Relaxed point defects in Hf2InN (P63/mmc)

Each is one defect in a periodic cell, named by the atoms that it adds and removes. Nearby atoms may have rearranged, and its site needn't be the most stable one. Unless it was free, the lattice is the bulk crystal's, which may come from another functional.

One interstitial Cl atom (ClHf36In18N18), relaxed in r2SCAN with the lattice free:
73
Lattice="4.8927 8.4743 0 4.8927 -8.4743 0 0 0 -14.7774" pbc="T T T"
Hf 4.898 -4.701 -13.587
Hf 3.274 -1.888 -13.587
Hf 1.632 0.938 -13.582
Hf 4.901 0.929 -13.587
Hf 8.149 0.929 -13.587
Hf 3.259 3.773 -13.587
Hf 4.883 6.586 -13.587
Hf 6.525 -1.887 -13.541
Hf 6.525 3.763 -13.509
In 4.38 -6.298 -11.092
In 6.525 -3.808 -11.092
In 3.37 -3.709 -11.092
In 1.632 -1.539 -11.092
In 4.861 -0.926 -11.092
In 8.189 -0.926 -11.092
Cl 1.632 0.938 -11.092
In 6.525 1.757 -11.092
In 3.777 2.176 -11.092
In 4.788 4.766 -11.092
Hf 6.525 3.763 -8.675
Hf 4.898 -4.701 -8.598
Hf 3.274 -1.888 -8.598
Hf 6.525 -1.887 -8.643
Hf 1.632 0.938 -8.603
Hf 4.901 0.929 -8.598
Hf 8.149 0.929 -8.598
Hf 3.259 3.773 -8.598
Hf 4.883 6.586 -8.598
N 4.901 -2.824 -7.361
N 8.149 -2.824 -7.361
N 0.012 0.003 -7.356
N 3.253 0.003 -7.356
N 6.525 -0.012 -7.361
N 1.632 2.809 -7.356
N 4.904 2.827 -7.371
N 8.146 2.827 -7.371
N 6.525 5.635 -7.371
Hf 4.892 -6.594 -6.133
Hf 3.254 -3.775 -6.133
Hf 6.525 -3.769 -6.137
Hf 1.632 -0.947 -6.133
Hf 4.895 -0.945 -6.137
Hf 8.156 -0.945 -6.137
Hf 3.265 1.881 -6.134
Hf 6.525 1.891 -6.133
Hf 4.904 4.699 -6.133
In 4.891 -4.712 -3.704
In 3.261 -1.889 -3.704
In 6.525 -1.887 -3.704
In 1.632 0.938 -3.704
In 4.895 0.942 -3.704
In 8.155 0.942 -3.704
In 3.267 3.762 -3.704
In 6.525 3.763 -3.704
In 4.897 6.585 -3.704
Hf 4.892 -6.594 -1.274
Hf 3.254 -3.775 -1.274
Hf 6.525 -3.769 -1.27
Hf 1.632 -0.947 -1.274
Hf 4.895 -0.945 -1.27
Hf 8.156 -0.945 -1.27
Hf 3.265 1.881 -1.274
Hf 6.525 1.891 -1.274
Hf 4.904 4.699 -1.274
N 0.012 0.003 -0.052
N 3.253 0.003 -0.052
N 1.632 2.809 -0.052
N 4.901 -2.824 -0.046
N 8.149 -2.824 -0.046
N 6.525 -0.012 -0.046
N 4.904 2.827 -0.036
N 8.146 2.827 -0.036
N 6.525 5.635 -0.036
